Relaxed structures from a DFT study of these cases:
- an O vacancy with added H near the interface of nitrided SiO2 on the polar faces of 4H-SiC
- an O vacancy near the interface of nitrided SiO2 on the polar faces of 4H-SiC

They can include metastable forms and reference structures, such as a clean host or a free molecule. Learned potentials proposed many of the starting structures, and made any amorphous part.

A periodic cell (C83H4N13O61Si122, charge +2, net moment 1 μB), relaxed in r2SCAN:
283
Lattice="11.0972 0 0 -0.4268 11.089 0 -0.4669 -0.38 26.8402" pbc="T T T"
C 7.987 0.689 0.531
C 2.025 2.045 0.71
C 3.279 7.267 0.68
C 0.212 7.926 0.682
C 10.126 2.929 0.792
C 6.334 6.498 0.753
N 5.004 1.36 0.926
C 1.21 5.04 0.862
N 8.377 8.77 0.893
N 5.405 9.553 0.869
N 2.45 10.236 0.943
N 10.542 10.955 0.899
N 7.091 3.592 0.973
N 4.189 4.265 0.976
N 9.244 5.809 1.013
Si 7.105 9.997 1.244
Si 9.724 1.124 1.296
Si 6.681 1.884 1.343
Si 5.028 7.847 1.282
Si 1.993 8.55 1.337
Si 10.045 9.28 1.296
Si 1.575 0.314 1.353
Si 3.754 2.568 1.358
Si 0.76 3.313 1.421
Si 8.772 4.117 1.429
Si 5.837 4.756 1.434
Si 2.94 5.489 1.423
Si 8.049 7.063 1.408
Si 4.14 10.746 1.359
Si -0.162 6.226 1.466
C 1.578 0.358 3.25
C 9.684 1.113 3.21
C 6.71 1.835 3.242
C 4.99 7.751 3.197
C 1.994 8.474 3.229
C 10.127 9.216 3.213
C 7.128 10.008 3.184
C 3.712 2.57 3.261
C 0.744 3.313 3.293
C 8.829 4.067 3.301
C 5.853 4.806 3.304
C 2.879 5.542 3.295
C -0.122 6.265 3.32
C 7.976 7.036 3.284
C 4.142 10.713 3.252
Si 8.834 10.471 3.844
Si 6.275 0.122 3.878
Si 3.285 0.851 3.893
Si 0.296 1.586 3.883
Si 8.404 2.333 3.889
Si 5.424 3.067 3.899
Si 2.45 3.806 3.913
Si 10.543 4.538 3.924
Si 7.553 5.306 3.924
Si 4.579 6.04 3.906
Si 1.587 6.763 3.91
Si 9.688 7.516 3.909
Si 6.699 8.28 3.862
Si 3.71 8.991 3.869
Si 0.719 9.725 3.876
C 6.276 0.111 5.784
C 3.29 0.846 5.79
C 0.299 1.58 5.779
C 8.412 2.324 5.786
C 5.432 3.066 5.792
C 2.446 3.807 5.8
C 10.547 4.541 5.806
C 7.557 5.296 5.808
C 4.579 6.035 5.797
C 1.586 6.763 5.803
C 9.687 7.51 5.798
C 6.694 8.256 5.774
C 3.711 8.977 5.776
C 0.727 9.709 5.776
C 8.836 10.453 5.755
Si 1.583 0.344 6.401
Si 9.691 1.082 6.397
Si 6.708 1.831 6.419
Si 3.729 2.572 6.414
Si 0.737 3.306 6.412
Si 8.834 4.054 6.412
Si 5.853 4.793 6.425
Si 2.876 5.533 6.418
Si -0.128 6.272 6.417
Si 7.98 7.018 6.423
Si 4.995 7.753 6.42
Si 2.008 8.482 6.425
Si 10.118 9.228 6.414
Si 7.13 9.969 6.409
Si 4.143 10.701 6.415
C 1.583 0.336 8.285
C 9.689 1.075 8.281
C 6.706 1.832 8.315
C 3.732 2.574 8.296
C 0.734 3.307 8.297
C 8.826 4.057 8.29
C 5.849 4.79 8.319
C 2.876 5.532 8.3
C -0.136 6.277 8.298
C 7.982 7.013 8.32
C 4.992 7.747 8.315
C 2.004 8.481 8.325
C 10.119 9.231 8.312
C 7.128 9.965 8.307
C 4.139 10.698 8.315
Si 7.987 0.598 8.941
Si 4.997 1.336 8.943
Si 2.035 2.05 8.896
Si 10.093 2.807 8.879
Si 7.133 3.559 8.947
Si 1.165 5.063 8.9
Si 9.267 5.768 8.949
Si 8.414 8.738 8.946
Si 5.421 9.463 8.948
Si -0.544 10.953 8.941
Si 4.146 4.297 8.954
Si 6.274 6.514 8.95
Si 3.289 7.247 8.961
Si 0.292 7.989 8.959
Si 2.429 10.204 8.956
C 10.085 2.803 10.734
C 7.988 0.6 10.846
C 4.99 1.334 10.844
C 2.044 2.039 10.761
C 1.165 5.073 10.764
C 6.278 6.512 10.848
C 8.417 8.742 10.844
C -0.111 -0.128 10.851
C 7.138 3.559 10.853
C 4.148 4.298 10.865
C 9.269 5.756 10.862
C 3.28 7.238 10.869
C 0.278 7.981 10.869
C 5.415 9.452 10.853
C 2.42 10.195 10.87
Si 0.729 3.305 11.171
Si 1.588 0.364 11.508
Si 9.709 1.116 11.452
Si 6.698 1.837 11.452
Si 3.703 2.573 11.47
Si 8.862 4.016 11.478
Si 5.866 4.793 11.488
Si 2.844 5.509 11.5
Si -0.121 6.24 11.507
Si 7.99 7.011 11.454
Si 4.986 7.718 11.496
Si 1.983 8.46 11.494
Si 10.121 9.248 11.485
Si 7.124 9.962 11.456
Si 4.133 10.692 11.456
C 0.729 3.296 12.898
C 6.663 1.837 13.343
C 8.002 7.02 13.323
C 9.732 1.133 13.356
C 3.689 2.585 13.389
C 8.893 3.988 13.433
C 5.91 4.803 13.404
C 2.827 5.471 13.442
C 4.971 7.69 13.419
C 1.968 8.449 13.379
C 10.12 9.277 13.396
C 7.118 9.971 13.358
C 4.127 10.674 13.357
C 1.597 0.384 13.502
C -0.128 6.214 13.463
Si 6.243 0.109 13.881
Si 0.368 1.804 13.919
Si 2.209 3.71 13.909
Si -0.373 4.347 13.94
Si 3.679 8.94 13.929
Si 3.331 0.862 14.009
Si 8.388 2.269 14.017
Si 5.416 3.111 13.991
Si 7.665 5.298 13.963
Si 9.684 7.55 13.976
Si 6.699 8.22 13.982
Si 8.825 10.517 13.953
Si 4.554 5.935 14.06
Si 1.568 6.699 14.101
Si 0.726 9.71 14.082
C 0.741 3.261 15.225
H 6.696 8.244 15.468
O 3.651 0.958 15.643
O 7.956 5.431 15.579
O 3.51 8.938 15.559
O 8.571 10.779 15.591
N 6.305 0.378 15.725
O 4.576 5.668 15.703
N 9.513 7.765 15.682
N 5.443 3.1 15.766
N 0.757 9.407 15.824
N 1.651 6.774 15.874
Si 8.06 0.967 16.055
H 5.755 10.578 16.226
Si 5.007 1.532 16.33
H 0.741 3.236 16.315
Si 2.152 8.416 16.303
Si 9.004 6.311 16.457
O 10.377 5.432 16.712
Si -0.602 8.762 16.71
Si 5.05 4.518 16.759
Si 0.632 6.243 17.202
O 7.952 1.121 17.643
O 6.15 5.188 17.744
O 0.049 7.676 17.734
O 3.935 3.935 17.816
O 8.252 6.777 17.774
O 2.623 8.397 17.821
O 9.777 9.696 17.811
O 4.905 1.53 17.934
Si 6.886 6.398 18.538
O 1.182 5.66 18.629
O 5.959 7.729 18.604
O 0.278 0.689 18.784
Si 3.984 2.619 18.777
O 2.504 2.014 18.922
Si 7.627 0.506 19.132
O 6.061 10.416 19.067
Si 10.007 10.513 19.185
Si 2.488 8.882 19.345
O 2.048 10.435 19.298
Si 1.717 0.76 19.529
Si 5.57 8.938 19.622
O 8.982 -0.146 19.661
O 3.989 8.889 19.938
O 7.429 5.916 19.972
Si 0.701 6.403 20.039
O 7.369 1.791 20.064
O 10.156 6.258 20.116
O 1.466 7.862 20.098
O 4.595 2.837 20.234
O -0.421 9.865 20.546
Si 8.817 5.548 20.737
O 8.914 3.915 20.755
O 6.302 8.592 21.004
O 1.446 0.879 21.131
Si 7.908 2.749 21.278
O 1.202 5.671 21.397
Si 5.134 2.647 21.749
Si 0.211 10.715 21.808
O 6.549 3.429 21.863
O 5.461 1.103 22.139
O 7.675 10.463 22.102
O 8.613 6.061 22.246
O 8.643 1.884 22.438
Si 6.664 9.255 22.415
O 10.56 0.146 22.762
O 4.005 3.139 22.774
O 1.251 9.92 22.768
Si 8.994 0.39 22.966
Si 1.308 5.786 23
O 5.369 9.83 23.189
O 7.365 8.159 23.325
O 2.378 6.915 23.441
Si 5.297 0.24 23.501
Si 7.745 6.614 23.469
O 1.836 4.375 23.555
O 6.403 5.728 23.671
O -0.077 6.145 23.743
O 3.734 0.205 23.825
Si 3.193 3.675 24.052
Si 2.035 10.362 24.126
O 8.628 0.047 24.526
O 4.599 7.337 24.74
O 6.133 0.864 24.766
O 4.198 4.704 24.798
Si 5.306 5.876 24.833
O 8.643 6.587 24.801
Si 2.999 7.537 24.784
O 2.554 9.063 24.917
O 1.516 0.142 25.102
O 2.662 2.541 25.08
Si 10.121 6.062 25.081
O -0.048 2.179 25.207
O 8.262 2.379 25.344
Si 7.599 0.871 25.485
O 9.962 4.484 25.46
Si 1.428 1.657 25.667
Si 9.73 2.919 25.81
O 2.518 6.709 26.122
O -0.281 7.15 26.125
O 6.145 5.86 26.215
H 0.785 4.664 26.611

A periodic cell (C83H4N13O61Si122, charge +2, net moment 1 μB), relaxed in r2SCAN:
283
Lattice="11.0972 0 0 -0.4268 11.089 0 -0.4669 -0.38 26.8402" pbc="T T T"
C 7.988 0.698 0.534
C 2.029 2.052 0.705
C 6.335 6.505 0.738
C 3.282 7.267 0.66
C 0.223 7.928 0.658
C 10.131 2.932 0.785
N 5.008 1.373 0.917
C 1.217 5.046 0.855
N 8.383 8.781 0.881
N 5.409 9.565 0.858
N 2.456 10.249 0.934
N 10.547 10.966 0.89
N 7.096 3.603 0.962
N 4.193 4.275 0.965
N 9.25 5.819 0.998
Si 7.11 10.01 1.235
Si 1.579 0.326 1.347
Si 9.728 1.133 1.292
Si 6.684 1.897 1.336
Si 3.757 2.579 1.348
Si 5.034 7.863 1.269
Si 2.001 8.566 1.322
Si 10.051 9.292 1.279
Si 4.145 10.761 1.349
Si 0.765 3.32 1.412
Si 8.778 4.127 1.415
Si 5.841 4.765 1.424
Si 2.944 5.495 1.416
Si 8.055 7.074 1.391
Si -0.156 6.233 1.453
C 1.583 0.373 3.241
C 9.689 1.127 3.202
C 6.714 1.852 3.232
C 4.993 7.766 3.182
C 2.001 8.488 3.212
C 10.134 9.229 3.197
C 7.133 10.023 3.173
C 4.147 10.73 3.241
C 3.716 2.586 3.25
C 0.749 3.327 3.283
C 8.834 4.082 3.287
C 5.857 4.822 3.293
C 2.884 5.556 3.285
C -0.117 6.28 3.305
C 7.979 7.05 3.268
Si 6.704 8.297 3.848
Si 8.839 10.486 3.831
Si 6.28 0.139 3.867
Si 3.29 0.868 3.883
Si 0.302 1.602 3.874
Si 8.409 2.349 3.877
Si 5.428 3.083 3.888
Si 2.455 3.821 3.903
Si 10.549 4.553 3.91
Si 7.558 5.32 3.909
Si 4.584 6.056 3.893
Si 1.593 6.778 3.895
Si 9.693 7.532 3.893
Si 3.716 9.009 3.856
Si 0.725 9.74 3.863
C 8.841 10.474 5.741
C 6.28 0.134 5.771
C 3.294 0.869 5.779
C 0.304 1.602 5.769
C 8.416 2.345 5.773
C 5.436 3.088 5.78
C 2.451 3.829 5.789
C 10.552 4.563 5.792
C 7.561 5.318 5.792
C 4.583 6.058 5.783
C 1.591 6.786 5.787
C 9.691 7.532 5.781
C 6.697 8.278 5.759
C 3.714 9 5.763
C 0.732 9.73 5.762
Si 1.587 0.367 6.389
Si 9.695 1.105 6.383
Si 6.712 1.854 6.405
Si 3.732 2.595 6.403
Si 0.741 3.33 6.399
Si 8.838 4.077 6.396
Si 5.856 4.816 6.409
Si 2.88 5.557 6.405
Si -0.122 6.296 6.398
Si 7.982 7.042 6.402
Si 4.998 7.777 6.404
Si 2.013 8.506 6.412
Si 10.123 9.252 6.399
Si 7.133 9.994 6.391
Si 4.146 10.726 6.402
C 1.586 0.364 8.273
C 9.693 1.103 8.266
C 6.71 1.86 8.3
C 3.736 2.602 8.284
C 0.739 3.335 8.283
C 8.831 4.086 8.272
C 5.851 4.818 8.301
C 2.881 5.561 8.288
C -0.129 6.307 8.278
C 7.984 7.043 8.3
C 4.995 7.776 8.3
C 2.01 8.509 8.313
C 10.125 9.26 8.296
C 7.131 9.994 8.292
C 4.141 10.727 8.302
Si -0.113 -0.104 8.93
Si 7.992 0.63 8.923
Si 5.001 1.366 8.934
Si 2.039 2.078 8.884
Si 10.099 2.835 8.862
Si 7.135 3.589 8.929
Si 4.147 4.324 8.941
Si 1.168 5.093 8.886
Si 9.275 5.801 8.915
Si 6.275 6.541 8.925
Si 3.291 7.277 8.945
Si 0.297 8.02 8.943
Si 8.419 8.77 8.919
Si 5.422 9.495 8.926
Si 2.431 10.235 8.946
C 2.047 2.071 10.748
C 10.089 2.837 10.714
C -0.109 -0.091 10.841
C 7.994 0.64 10.833
C 4.996 1.368 10.832
C 7.141 3.596 10.827
C 1.168 5.109 10.751
C 9.281 5.8 10.822
C 6.278 6.542 10.831
C 8.421 8.779 10.821
C 5.416 9.488 10.836
C 4.149 4.33 10.852
C 3.279 7.271 10.867
C 0.283 8.02 10.854
C 2.422 10.231 10.857
Si 0.734 3.337 11.157
Si 6.699 1.876 11.45
Si 8.869 4.064 11.435
Si 8.002 7.04 11.389
Si 4.984 7.753 11.448
Si 7.127 10.007 11.408
Si 1.591 0.4 11.506
Si 9.715 1.153 11.452
Si 3.705 2.604 11.466
Si 5.864 4.814 11.476
Si 2.846 5.537 11.495
Si -0.114 6.281 11.49
Si 1.983 8.504 11.491
Si 10.128 9.286 11.474
Si 4.131 10.733 11.455
C 0.734 3.332 12.882
C 6.684 1.876 13.324
C 8.905 4.062 13.338
C 8.009 7.051 13.295
C 7.115 10.01 13.346
C 4.131 10.717 13.337
C 9.725 1.179 13.362
C 3.69 2.619 13.376
C 5.906 4.825 13.391
C 2.827 5.509 13.433
C -0.128 6.262 13.447
C 1.971 8.49 13.374
C 10.116 9.319 13.382
C 1.594 0.422 13.498
C 4.974 7.724 13.461
Si 6.703 8.261 13.643
Si 6.238 0.167 13.943
Si 0.363 1.845 13.917
Si 2.211 3.74 13.902
Si -0.376 4.39 13.907
Si 7.658 5.31 13.925
Si 3.669 9.011 13.946
Si 3.334 0.899 14.017
Si 8.4 2.371 13.969
Si 5.426 3.117 14.004
Si 9.693 7.599 13.971
Si 8.825 10.568 13.96
Si 4.552 5.929 14.078
Si 1.57 6.74 14.097
Si 0.721 9.752 14.082
C 0.731 3.308 15.207
H 8.395 2.403 15.447
O 7.939 5.472 15.532
O 3.652 0.99 15.632
O 3.479 8.951 15.564
O 8.551 10.726 15.57
N 6.25 0.311 15.67
O 4.56 5.642 15.707
N 9.461 7.799 15.673
N 5.432 3.076 15.76
N 0.724 9.429 15.825
N 1.633 6.803 15.868
Si 5.089 1.44 16.31
H 0.72 3.283 16.296
Si 2.126 8.444 16.32
Si 8.974 6.331 16.445
Si 7.185 10.755 16.502
O 10.35 5.458 16.679
Si -0.639 8.788 16.711
Si 5.036 4.462 16.754
H 6.935 9.351 16.874
Si 0.606 6.258 17.183
O 6.14 5.155 17.722
O 0.018 7.688 17.718
O 7.793 0.653 17.76
O 3.933 3.889 17.828
O 8.208 6.774 17.763
O 2.591 8.428 17.84
O 9.719 9.688 17.835
O 4.924 1.48 17.92
O 1.153 5.647 18.597
Si 6.878 6.324 18.56
O 0.309 0.614 18.809
Si 4.011 2.554 18.765
O 5.953 7.64 18.752
O 2.528 1.963 18.974
Si 10.013 10.467 19.231
Si 7.603 0.344 19.339
Si 2.466 8.833 19.391
O 2.102 10.405 19.415
O 6.021 10.289 19.478
Si 1.732 0.718 19.585
O 9.025 -0.214 19.828
Si 5.522 8.773 19.834
O 7.452 5.765 19.949
Si 0.683 6.35 20.029
O 3.93 8.71 20.045
O 7.421 1.749 20.108
O 10.146 6.193 20.119
O 1.414 7.814 20.095
O 4.643 2.786 20.222
O -0.372 9.782 20.553
Si 8.819 5.5 20.776
O 8.951 3.877 20.905
O 1.395 0.85 21.178
O 6.194 8.347 21.234
Si 7.928 2.692 21.344
O 1.208 5.615 21.38
Si 5.141 2.596 21.745
Si 0.203 10.645 21.829
O 6.559 3.365 21.912
O 5.447 1.05 22.153
O 8.584 6.155 22.227
O 7.581 10.374 22.157
O 8.646 1.789 22.484
Si 6.593 9.166 22.555
O 10.516 -0.011 22.781
O 3.997 3.102 22.754
O 1.266 9.881 22.79
Si 8.96 0.283 22.989
Si 1.311 5.756 22.98
O 5.304 9.794 23.293
O 2.365 6.9 23.426
Si 5.275 0.229 23.537
Si 7.741 6.603 23.508
O 7.34 8.154 23.527
O 1.841 4.355 23.555
O 6.413 5.686 23.668
O -0.078 6.118 23.721
O 3.711 0.217 23.865
Si 3.196 3.64 24.035
Si 2.034 10.342 24.146
O 8.604 -0.012 24.562
O 4.595 7.298 24.709
O 6.125 0.876 24.782
O 4.206 4.663 24.787
Si 5.305 5.84 24.818
O 8.653 6.507 24.825
Si 3.001 7.517 24.762
O 2.57 9.042 24.93
O 1.505 0.108 25.126
O 2.659 2.516 25.07
Si 10.146 6.028 25.073
O -0.05 2.137 25.196
O 8.274 2.36 25.335
Si 7.595 0.862 25.491
O 10.011 4.454 25.46
Si 1.428 1.634 25.663
Si 9.742 2.894 25.8
O 2.531 6.688 26.112
O -0.263 7.145 26.105
O 6.138 5.855 26.205
H 0.798 4.665 26.605

A periodic cell (C83H4N13O61Si122, charge +1), relaxed in r2SCAN:
283
Lattice="11.0972 0 0 -0.4268 11.089 0 -0.4669 -0.38 26.8402" pbc="T T T"
C 7.989 0.701 0.543
C 2.029 2.058 0.722
C 3.288 7.289 0.707
C 0.209 7.948 0.706
C 10.13 2.941 0.805
C 6.342 6.514 0.77
N 5.007 1.373 0.936
C 1.215 5.057 0.875
N 8.377 8.783 0.901
N 5.407 9.562 0.879
N 10.545 10.968 0.908
N 7.096 3.605 0.984
N 4.195 4.281 0.985
N 9.251 5.822 1.022
N 2.451 10.246 0.952
Si 9.73 1.134 1.313
Si 5.029 7.85 1.294
Si 1.995 8.548 1.347
Si 10.047 9.287 1.31
Si 7.106 10.004 1.261
Si 1.579 0.321 1.368
Si 6.683 1.899 1.359
Si 3.759 2.585 1.373
Si 0.765 3.33 1.435
Si 8.777 4.133 1.444
Si 5.843 4.773 1.447
Si 2.945 5.512 1.435
Si 8.05 7.073 1.418
Si 4.141 10.754 1.372
Si -0.157 6.247 1.48
C 9.685 1.128 3.223
C 4.995 7.767 3.213
C 1.994 8.491 3.245
C 10.127 9.234 3.226
C 7.131 10.023 3.197
C 1.58 0.372 3.262
C 6.712 1.849 3.254
C 3.715 2.585 3.272
C 0.747 3.328 3.305
C 8.833 4.082 3.313
C 5.858 4.822 3.316
C 2.884 5.558 3.306
C -0.118 6.281 3.333
C 7.982 7.051 3.294
C 4.144 10.727 3.263
Si 6.279 0.133 3.888
Si 3.289 0.862 3.901
Si 0.301 1.598 3.893
Si 8.409 2.345 3.899
Si 5.429 3.082 3.908
Si 2.455 3.822 3.923
Si 10.549 4.553 3.934
Si 7.559 5.321 3.933
Si 4.585 6.056 3.915
Si 1.593 6.779 3.919
Si 9.692 7.532 3.918
Si 6.702 8.291 3.871
Si 3.712 8.999 3.875
Si 0.724 9.733 3.885
Si 8.839 10.481 3.856
C 6.279 0.127 5.795
C 3.292 0.862 5.801
C 0.302 1.596 5.791
C 8.414 2.34 5.798
C 5.435 3.082 5.803
C 2.45 3.823 5.811
C 10.551 4.557 5.818
C 7.561 5.313 5.818
C 4.583 6.052 5.808
C 1.589 6.78 5.814
C 9.691 7.526 5.809
C 6.698 8.272 5.785
C 3.714 8.993 5.787
C 0.73 9.726 5.788
C 8.838 10.47 5.768
Si 1.584 0.36 6.408
Si 9.693 1.099 6.404
Si 6.71 1.848 6.425
Si 3.73 2.588 6.419
Si 0.738 3.323 6.418
Si 8.836 4.072 6.417
Si 5.855 4.812 6.429
Si 2.878 5.552 6.424
Si -0.126 6.292 6.422
Si 7.983 7.038 6.428
Si 4.997 7.773 6.425
Si 2.01 8.502 6.429
Si 10.12 9.248 6.42
Si 7.132 9.987 6.415
Si 4.144 10.718 6.42
C 1.588 0.353 8.297
C 9.694 1.091 8.291
C 6.71 1.848 8.324
C 3.736 2.59 8.306
C 0.739 3.321 8.309
C 8.831 4.073 8.297
C 5.853 4.807 8.326
C 2.88 5.548 8.31
C -0.131 6.293 8.306
C 7.986 7.029 8.329
C 4.996 7.765 8.325
C 2.009 8.498 8.335
C 10.123 9.247 8.322
C 7.131 9.98 8.318
C 4.143 10.713 8.325
Si -0.113 -0.119 8.946
Si 7.992 0.613 8.944
Si 4.999 1.352 8.947
Si 2.038 2.066 8.901
Si 10.096 2.823 8.883
Si 7.137 3.578 8.946
Si 1.166 5.079 8.902
Si 9.27 5.785 8.949
Si 4.148 4.314 8.953
Si 6.277 6.534 8.951
Si 3.291 7.266 8.963
Si 0.295 8.006 8.96
Si 8.416 8.756 8.951
Si 5.424 9.482 8.956
Si 2.433 10.221 8.962
C 10.089 2.818 10.741
C 2.05 2.054 10.775
C 1.167 5.087 10.77
C -0.104 -0.113 10.861
C 7.995 0.614 10.852
C 4.995 1.35 10.854
C 7.143 3.578 10.853
C 4.152 4.315 10.873
C 9.272 5.772 10.866
C 6.28 6.532 10.855
C 3.283 7.255 10.877
C 0.283 7.997 10.876
C 8.42 8.759 10.853
C 5.418 9.47 10.867
C 2.426 10.211 10.883
Si 0.733 3.318 11.175
Si 6.708 1.852 11.445
Si 1.595 0.376 11.515
Si 9.714 1.128 11.456
Si 3.71 2.589 11.468
Si 8.867 4.031 11.476
Si 5.872 4.811 11.477
Si 2.845 5.526 11.495
Si -0.119 6.255 11.504
Si 7.995 7.027 11.455
Si 4.989 7.737 11.501
Si 1.987 8.476 11.499
Si 10.126 9.261 11.487
Si 7.127 9.978 11.469
Si 4.14 10.709 11.474
C 0.732 3.307 12.904
C 6.676 1.851 13.323
C 8.004 7.034 13.328
C 9.741 1.14 13.361
C 3.693 2.606 13.416
C 8.896 4 13.435
C 5.91 4.818 13.41
C 2.824 5.487 13.441
C 4.973 7.706 13.432
C 1.97 8.463 13.39
C 10.126 9.285 13.402
C 7.122 9.987 13.367
C 4.133 10.692 13.38
C 1.604 0.4 13.524
C -0.129 6.226 13.464
Si 6.251 0.124 13.948
Si 0.369 1.816 13.927
Si 5.431 3.108 13.919
Si 2.204 3.73 13.915
Si -0.374 4.361 13.937
Si 3.681 8.959 13.948
Si 3.341 0.873 14.027
Si 8.398 2.269 14.033
Si 7.673 5.313 13.953
Si 4.545 5.953 14.045
Si 9.686 7.561 13.975
Si 6.704 8.241 13.996
Si 8.83 10.523 13.957
Si 1.563 6.713 14.1
Si 0.727 9.721 14.092
C 0.741 3.282 15.231
H 6.708 8.235 15.479
O 7.926 5.421 15.588
O 3.49 8.933 15.574
O 8.606 10.765 15.598
N 6.334 0.4 15.7
O 3.667 1.031 15.663
O 4.526 5.652 15.7
N 9.504 7.761 15.686
N 5.571 3.115 15.826
N 0.745 9.408 15.84
N 1.633 6.769 15.88
H 6.595 3.13 15.957
Si 7.993 0.869 16.062
H 0.738 3.26 16.32
Si 2.137 8.409 16.311
Si 5.09 1.368 16.352
Si 8.985 6.312 16.455
O 10.352 5.43 16.727
Si -0.618 8.764 16.718
Si 4.988 4.586 16.812
Si 0.611 6.242 17.206
O 7.95 1.121 17.651
O 0.031 7.673 17.742
O 3.885 3.9 17.782
O 6.097 5.218 17.787
O 8.226 6.774 17.772
O 2.613 8.361 17.832
O 9.759 9.684 17.831
O 4.941 1.527 17.947
O 1.163 5.657 18.635
Si 6.873 6.431 18.565
O 5.945 7.752 18.628
O 0.254 0.689 18.788
Si 3.976 2.585 18.762
O 2.501 1.978 18.89
Si 7.611 0.514 19.136
O 6.035 10.44 19.126
Si 9.984 10.513 19.196
Si 2.471 8.868 19.346
O 2.019 10.417 19.275
Si 1.7 0.743 19.518
Si 5.548 8.96 19.649
O 8.962 -0.143 19.675
O 7.418 5.927 19.986
Si 0.684 6.399 20.049
O 3.965 8.893 19.953
O 7.359 1.81 20.059
O 10.139 6.261 20.12
O 1.447 7.858 20.108
O 4.569 2.843 20.22
O -0.436 9.875 20.56
O 8.897 3.924 20.768
Si 8.806 5.556 20.755
O 6.276 8.592 21.029
O 1.451 0.878 21.12
Si 7.885 2.759 21.282
O 1.181 5.672 21.409
Si 5.108 2.659 21.743
O 6.521 3.448 21.846
Si 0.202 10.731 21.817
O 5.449 1.122 22.142
O 7.68 10.456 22.11
O 8.601 6.076 22.256
O 8.606 1.889 22.444
Si 6.657 9.261 22.434
O 10.551 0.186 22.757
O 3.973 3.154 22.757
O 1.238 9.938 22.779
Si 8.98 0.4 22.975
Si 1.288 5.798 23.017
O 5.368 9.854 23.201
O 7.351 8.162 23.343
O 2.358 6.928 23.449
Si 5.292 0.263 23.513
Si 7.735 6.616 23.49
O 1.818 4.385 23.566
O 6.397 5.724 23.677
O -0.1 6.155 23.75
O 3.726 0.223 23.823
Si 3.178 3.685 24.054
Si 2.033 10.375 24.137
O 8.616 0.054 24.532
O 4.594 7.342 24.709
O 6.132 0.888 24.771
O 4.194 4.705 24.789
Si 5.297 5.883 24.841
O 8.631 6.588 24.816
Si 2.994 7.541 24.797
O 2.564 9.075 24.91
O 1.514 0.152 25.111
O 2.657 2.545 25.077
Si 10.115 6.075 25.106
O -0.049 2.186 25.217
O 8.268 2.385 25.351
Si 7.598 0.883 25.504
O 9.961 4.491 25.464
Si 1.427 1.666 25.685
Si 9.732 2.929 25.828
O 2.525 6.723 26.127
O -0.289 7.153 26.136
O 6.133 5.87 26.218
H 0.789 4.686 26.624
